Relaxed structures: Fm-3m YH2(111) on P63mc AlN(10-10)

8 cells of YH2(111) on 6 of AlN(10-10), with [1-21] along [1-210]; the film is strained by +1.6% and −2.4% in the plane and +0.2% along its normal. The learned potential PET-MAD placed the film on the substrate, for up to three pairs of terminations. DFT then relaxed up to 6 Å on each side of the interface, with the rest of the substrate held and the rest of the film rigid, and the same atoms of each slab alone.

The interface (84 Al, 64 H, 84 N and 32 Y atoms), relaxed in r2SCAN+rVV10:
264
Lattice="6.2031 0 0 0 14.9154 0 0 0 43.2" pbc="T T F"
N 3.1 3.088 6.995
N 6.202 3.088 6.995
N 3.1 8.06 6.995
N 6.202 8.06 6.995
N 3.1 13.032 6.995
N 6.202 13.032 6.995
Al 3.099 4.838 7.192
Al 6.2 4.838 7.192
Al 3.099 9.81 7.192
Al 6.2 9.81 7.192
Al 3.099 14.782 7.192
Al 6.2 14.782 7.192
N 1.548 0.605 7.825
N 4.65 0.605 7.825
Al 1.55 2.504 7.762
Al 4.652 2.504 7.762
N 1.548 5.576 7.825
N 4.65 5.576 7.825
Al 1.55 7.476 7.762
Al 4.652 7.476 7.762
N 1.548 10.548 7.825
N 4.65 10.548 7.825
Al 1.55 12.448 7.762
Al 4.652 12.448 7.762
N 1.55 3.065 9.635
N 4.651 3.065 9.635
N 1.55 8.037 9.635
N 4.651 8.037 9.635
N 1.55 13.008 9.635
N 4.651 13.008 9.635
Al 1.55 4.949 9.671
Al 4.651 4.949 9.671
Al 1.55 9.921 9.671
Al 4.651 9.921 9.671
Al 1.55 14.893 9.671
Al 4.651 14.893 9.671
N 3.1 0.586 10.521
N 6.202 0.586 10.521
Al 3.101 2.49 10.517
Al 6.202 2.49 10.517
N 3.1 5.558 10.521
N 6.202 5.558 10.521
Al 3.101 7.461 10.517
Al 6.202 7.461 10.517
N 3.1 10.53 10.521
N 6.202 10.53 10.521
Al 3.101 12.433 10.517
Al 6.202 12.433 10.517
N 0 3.066 12.316
N 3.102 3.066 12.316
Al 0 4.963 12.316
Al 3.102 4.963 12.316
N 0 8.038 12.316
N 3.102 8.038 12.316
Al 0 9.935 12.316
Al 3.102 9.935 12.316
N 0 13.01 12.316
N 3.102 13.01 12.316
Al 0 14.907 12.316
Al 3.102 14.907 12.316
N 1.551 0.58 13.211
N 4.652 0.58 13.211
Al 1.551 2.478 13.211
Al 4.652 2.478 13.211
N 1.551 5.552 13.211
N 4.652 5.552 13.211
Al 1.551 7.449 13.211
Al 4.652 7.449 13.211
N 1.551 10.524 13.211
N 4.652 10.524 13.211
Al 1.551 12.421 13.211
Al 4.652 12.421 13.211
N 1.551 3.066 15.002
N 4.652 3.066 15.002
Al 1.551 4.963 15.002
Al 4.652 4.963 15.002
N 1.551 8.038 15.002
N 4.652 8.038 15.002
Al 1.551 9.935 15.002
Al 4.652 9.935 15.002
N 1.551 13.01 15.002
N 4.652 13.01 15.002
Al 1.551 14.907 15.002
Al 4.652 14.907 15.002
N 0 0.58 15.897
N 3.102 0.58 15.897
Al 0 2.478 15.897
Al 3.102 2.478 15.897
N 0 5.552 15.897
N 3.102 5.552 15.897
Al 0 7.449 15.897
Al 3.102 7.449 15.897
N 0 10.524 15.897
N 3.102 10.524 15.897
Al 0 12.421 15.897
Al 3.102 12.421 15.897
N 0 3.066 17.688
N 3.102 3.066 17.688
Al 0 4.963 17.688
Al 3.102 4.963 17.688
N 0 8.038 17.688
N 3.102 8.038 17.688
Al 0 9.935 17.688
Al 3.102 9.935 17.688
N 0 13.01 17.688
N 3.102 13.01 17.688
Al 0 14.907 17.688
Al 3.102 14.907 17.688
N 1.551 0.58 18.583
N 4.652 0.58 18.583
Al 1.551 2.478 18.583
Al 4.652 2.478 18.583
N 1.551 5.552 18.583
N 4.652 5.552 18.583
Al 1.551 7.449 18.583
Al 4.652 7.449 18.583
N 1.551 10.524 18.583
N 4.652 10.524 18.583
Al 1.551 12.421 18.583
Al 4.652 12.421 18.583
N 1.552 3.071 20.371
N 4.656 3.072 20.368
Al 1.56 4.974 20.386
Al 4.656 4.972 20.388
N 1.562 8.033 20.378
N 4.659 8.039 20.375
Al 1.567 9.93 20.383
Al 4.659 9.936 20.387
N 1.563 13.011 20.371
N 4.659 13.008 20.371
Al 1.559 14.91 20.379
Al 4.667 14.908 20.375
N 3.118 0.593 21.249
Al 0 2.459 21.236
Al 3.105 2.487 21.241
Al 0.01 12.433 21.248
Al 3.111 12.39 21.239
N 0.009 0.568 21.289
N 0.009 5.543 21.284
N 3.108 5.56 21.298
Al 0.003 7.438 21.253
Al 3.118 7.453 21.28
N 0.017 10.541 21.264
N 3.11 10.497 21.313
N 6.19 3.034 23.035
N 3.104 3.109 23.041
N 0.008 8.06 23.024
N 3.108 13.001 23.014
Al 3.123 14.904 23.035
Al 0.033 0.026 23.148
Al 0.006 4.935 23.094
Al 3.123 5.016 23.133
N 3.125 8.017 23.109
Al 0.023 9.958 23.058
N 0.021 13.04 23.064
Al 3.136 9.917 23.177
Al 1.564 2.437 23.815
Al 4.625 2.398 23.826
Al 1.534 7.392 23.837
Al 1.558 12.34 23.821
Al 4.666 12.391 23.837
N 1.631 0.611 23.947
N 4.638 0.551 23.999
N 1.532 5.55 24.035
N 4.702 5.495 24.017
Al 4.7 7.403 24.009
N 1.556 10.5 24.047
N 4.711 10.562 23.981
H 1.369 3.185 25.339
H 1.736 12.899 25.375
H 4.397 2.611 25.503
H 1.291 7.828 25.504
H 4.376 13.014 25.456
Y 6.101 9.586 26.12
Y 3.084 0.257 26.173
Y 6.151 5.864 26.188
H 4.038 9.533 26.18
H 1.044 0.222 26.4
Y 3.11 4.101 26.394
Y 3.085 11.364 26.43
Y 0.036 2.04 26.609
Y 3.191 7.763 26.722
Y 0.051 13.36 26.668
H 4.149 5.884 26.763
H 2.193 2.11 27.115
H 5.239 3.989 27.053
H 1.969 5.884 27.12
H 1.968 9.595 27.128
H 5.187 11.425 27.061
H 5.094 0.228 27.181
H 5.349 7.762 27.216
H 2.183 13.346 27.236
H 6.202 5.864 28.546
H 0.017 9.583 28.54
H 3.116 0.269 28.56
H 3.158 4.049 28.577
H 3.135 11.432 28.621
H 0.048 2.106 28.721
H 3.17 7.692 28.815
H 0.034 13.325 28.772
Y 5.181 0.269 29.438
Y 2.177 2.133 29.388
Y 5.25 3.996 29.402
Y 2.063 5.821 29.416
Y 5.303 7.753 29.432
Y 2.075 9.628 29.406
Y 5.228 11.404 29.382
Y 2.174 13.316 29.415
H 1.126 0.27 30.144
H 4.212 5.861 30.136
H 4.238 2.153 30.171
H 1.121 3.966 30.167
H 1.161 7.72 30.161
H 4.206 9.572 30.159
H 1.114 11.473 30.172
H 4.245 13.288 30.175
H 5.246 0.263 31.644
H 2.144 2.127 31.644
H 5.246 3.992 31.644
H 2.144 5.856 31.644
H 5.246 7.721 31.644
H 2.144 9.585 31.644
H 5.246 11.449 31.644
H 2.144 13.314 31.644
Y 1.133 0.262 32.395
Y 4.235 2.127 32.395
Y 1.133 3.991 32.395
Y 4.235 5.856 32.395
Y 1.133 7.72 32.395
Y 4.235 9.584 32.395
Y 1.133 11.449 32.395
Y 4.235 13.313 32.395
H 3.223 0.264 33.171
H 0.121 2.128 33.171
H 3.223 3.993 33.171
H 0.121 5.857 33.171
H 3.223 7.721 33.171
H 0.121 9.586 33.171
H 3.223 11.45 33.171
H 0.121 13.315 33.171
H 1.145 0.261 34.682
H 4.247 2.125 34.682
H 1.145 3.99 34.682
H 4.247 5.854 34.682
H 1.145 7.718 34.682
H 4.247 9.583 34.682
H 1.145 11.447 34.682
H 4.247 13.312 34.682
Y 3.24 0.26 35.366
Y 0.139 2.125 35.366
Y 3.24 3.989 35.366
Y 0.139 5.854 35.366
Y 3.24 7.718 35.366
Y 0.139 9.583 35.366
Y 3.24 11.447 35.366
Y 0.139 13.311 35.366
H 5.321 0.265 36.303
H 2.219 2.13 36.303
H 5.321 3.994 36.303
H 2.219 5.859 36.303
H 5.321 7.723 36.303
H 2.219 9.588 36.303
H 5.321 11.452 36.303
H 2.219 13.316 36.303

The strained slab of Fm-3m YH2(111) alone (64 H and 32 Y atoms), relaxed in r2SCAN+rVV10:
96
Lattice="6.2031 0 0 0 14.9154 0 0 0 24" pbc="T T F"
H 1.101 0.22 6.634
H 4.203 2.084 6.634
H 1.101 3.949 6.634
H 4.203 5.813 6.634
H 1.101 7.678 6.634
H 4.203 9.542 6.634
H 1.101 11.406 6.634
H 4.203 13.271 6.634
Y 3.186 0.22 7.585
Y 0.084 2.084 7.585
Y 3.186 3.948 7.585
Y 0.084 5.813 7.585
Y 3.186 7.677 7.585
Y 0.084 9.542 7.585
Y 3.186 11.406 7.585
Y 0.084 13.271 7.585
H 5.284 0.219 8.219
H 2.183 2.084 8.219
H 5.284 3.948 8.219
H 2.183 5.813 8.219
H 5.284 7.677 8.219
H 2.183 9.542 8.219
H 5.284 11.406 8.219
H 2.183 13.27 8.219
H 3.21 0.218 9.745
H 0.108 2.083 9.745
H 3.21 3.947 9.745
H 0.108 5.812 9.745
H 3.21 7.676 9.745
H 0.108 9.541 9.745
H 3.21 11.405 9.745
H 0.108 13.269 9.745
Y 5.307 0.218 10.497
Y 2.205 2.082 10.497
Y 5.307 3.947 10.497
Y 2.205 5.811 10.497
Y 5.307 7.676 10.497
Y 2.205 9.54 10.497
Y 5.307 11.405 10.497
Y 2.205 13.269 10.497
H 1.197 0.218 11.273
H 4.299 2.082 11.273
H 1.197 3.947 11.273
H 4.299 5.811 11.273
H 1.197 7.676 11.273
H 4.299 9.54 11.273
H 1.197 11.405 11.273
H 4.299 13.269 11.273
H 5.317 0.216 12.742
H 2.216 2.081 12.742
H 5.317 3.945 12.742
H 2.216 5.81 12.742
H 5.317 7.674 12.742
H 2.216 9.539 12.742
H 5.317 11.403 12.742
H 2.216 13.267 12.742
Y 1.205 0.216 13.493
Y 4.306 2.08 13.493
Y 1.205 3.945 13.493
Y 4.306 5.809 13.493
Y 1.205 7.674 13.493
Y 4.306 9.538 13.493
Y 1.205 11.402 13.493
Y 4.306 13.267 13.493
H 3.294 0.217 14.269
H 0.193 2.082 14.269
H 3.294 3.946 14.269
H 0.193 5.811 14.269
H 3.294 7.675 14.269
H 0.193 9.54 14.269
H 3.294 11.404 14.269
H 0.193 13.268 14.269
H 1.217 0.214 15.78
H 4.318 2.079 15.78
H 1.217 3.943 15.78
H 4.318 5.808 15.78
H 1.217 7.672 15.78
H 4.318 9.536 15.78
H 1.217 11.401 15.78
H 4.318 13.265 15.78
Y 3.312 0.214 16.464
Y 0.21 2.078 16.464
Y 3.312 3.943 16.464
Y 0.21 5.807 16.464
Y 3.312 7.672 16.464
Y 0.21 9.536 16.464
Y 3.312 11.401 16.464
Y 0.21 13.265 16.464
H 5.392 0.219 17.401
H 2.291 2.083 17.401
H 5.392 3.948 17.401
H 2.291 5.812 17.401
H 5.392 7.677 17.401
H 2.291 9.541 17.401
H 5.392 11.406 17.401
H 2.291 13.27 17.401
